Relaxed structures from a DFT study of cleavage through a sheet of As on Al sites in the (111) plane of Al (Fm-3m); 3.63 As per nm² or 1 per 4 primitive cells of the plane, neutral cell, cut between atomic planes 2.30 Å apart

They can include metastable forms, forms that only their symmetry keeps from distorting, and reference structures, such as a clean host or a free molecule. Many lattices were held, and may come from another functional. Learned potentials proposed many of the starting structures, and made any amorphous part.

A slab (27 Al and 1 As atoms), relaxed in r2SCAN with the first 4 atoms held:
28
Lattice="5.6401 0 0 2.82 4.8844 0 0 0 26.3" pbc="T T F"
Al 1.41 0.814 13.158
Al 4.23 0.814 13.158
Al 2.82 3.256 13.158
Al 5.64 3.256 13.158
Al 1.411 0.812 6.192
Al 4.235 0.812 6.188
Al 2.823 3.253 6.184
Al 5.642 3.252 6.191
Al 2.823 1.627 8.518
Al 5.64 1.624 8.519
Al 4.23 4.066 8.518
Al 7.053 4.067 8.517
Al 1.416 2.44 10.827
Al 4.233 2.44 10.835
Al 2.825 4.88 10.833
Al 5.646 4.881 10.833
Al 2.822 1.608 15.481
Al 5.647 1.629 15.462
Al 4.251 4.075 15.45
Al 7.035 4.077 15.496
Al 4.23 2.422 17.705
Al 2.83 4.877 17.704
Al 1.414 2.427 17.761
Al 5.62 4.865 18.211
Al 4.777 1.052 20.019
Al 3.604 3.637 20.011
Al 6.696 2.874 20.417
As 2.664 0.121 20.943

A slab (27 Al and 1 As atoms), relaxed in r2SCAN with the first 4 atoms held:
28
Lattice="5.6401 0 0 2.82 4.8844 0 0 0 26.3" pbc="T T F"
Al 1.407 0.814 13.158
Al 4.227 0.814 13.158
Al 2.817 3.256 13.158
Al 5.637 3.256 13.158
Al 1.407 0.826 6.187
Al 4.227 0.827 6.172
Al 2.818 3.271 6.184
Al 5.636 3.271 6.184
Al 2.821 1.639 8.514
Al 5.633 1.639 8.514
Al 4.227 4.082 8.516
Al 7.047 4.086 8.507
Al 2.818 0.015 10.828
Al 5.636 0.015 10.828
Al 4.227 2.456 10.834
Al 7.047 2.46 10.824
Al 2.81 1.648 15.477
Al 5.645 1.648 15.477
Al 4.227 4.079 15.458
Al 7.047 4.068 15.49
Al 5.647 4.876 17.738
Al 8.447 4.876 17.738
Al 4.227 2.487 17.75
Al 1.407 2.372 18.07
Al 4.227 1.094 20.008
Al 2.923 3.706 20.186
Al 5.531 3.706 20.186
As 1.407 1.786 20.672

A periodic cell of the crystal with a sheet of the guest (Al27As), relaxed in r2SCAN with its height free:
{"group": "R-3m", "cell": {"a": 5.64, "c": 48.363}, "sites": [["Al", "6c", 0, 0, 0.143], ["Al", "6c", 0, 0, 0.286], ["Al", "6c", 0, 0, 0.4285], ["Al", "9e", 0, 0.5, 0], ["Al", "18h", 0.0001, 0.5, 0.1429], ["Al", "18h", 0.0003, 0.5002, 0.4287], ["Al", "18h", 0.0021, 0.501, 0.2852], ["As", "3a", 0, 0, 0]]}
